Relaxed crystal structures

WRu5Si4 (P4/mmm), relaxed in r2SCAN:
{"group": "P4/mmm", "cell": {"a": 2.882, "c": 15.391}, "sites": [["W", "1a", 0, 0, 0], ["Ru", "1d", 0.5, 0.5, 0.5], ["Ru", "2h", 0.5, 0.5, 0.1224], ["Ru", "2h", 0.5, 0.5, 0.3111], ["Si", "2g", 0, 0, 0.2109], ["Si", "2g", 0, 0, 0.4041]]}

WRu5Si4 (R-3m), relaxed in r2SCAN:
{"group": "R-3m", "cell": {"a": 4.153, "c": 26.072}, "sites": [["W", "3a", 0, 0, 0], ["Ru", "6c", 0, 0, 0.1032], ["Ru", "6c", 0, 0, 0.2925], ["Ru", "3b", 0, 0, 0.5], ["Si", "6c", 0, 0, 0.1983], ["Si", "6c", 0, 0, 0.3999]]}

TiRu5Si4 (R-3m), relaxed in r2SCAN:
{"group": "R-3m", "cell": {"a": 4.162, "c": 25.392}, "sites": [["Ti", "3a", 0, 0, 0], ["Ru", "6c", 0, 0, 0.1023], ["Ru", "6c", 0, 0, 0.2977], ["Ru", "3b", 0, 0, 0.5], ["Si", "6c", 0, 0, 0.1996], ["Si", "6c", 0, 0, 0.3995]]}

TiRu5Si4 (P4/mmm), relaxed in r2SCAN:
{"group": "P4/mmm", "cell": {"a": 2.944, "c": 14.718}, "sites": [["Ti", "1a", 0, 0, 0], ["Ru", "1d", 0.5, 0.5, 0.5], ["Ru", "2h", 0.5, 0.5, 0.1078], ["Ru", "2h", 0.5, 0.5, 0.3033], ["Si", "2g", 0, 0, 0.2031], ["Si", "2g", 0, 0, 0.4014]]}
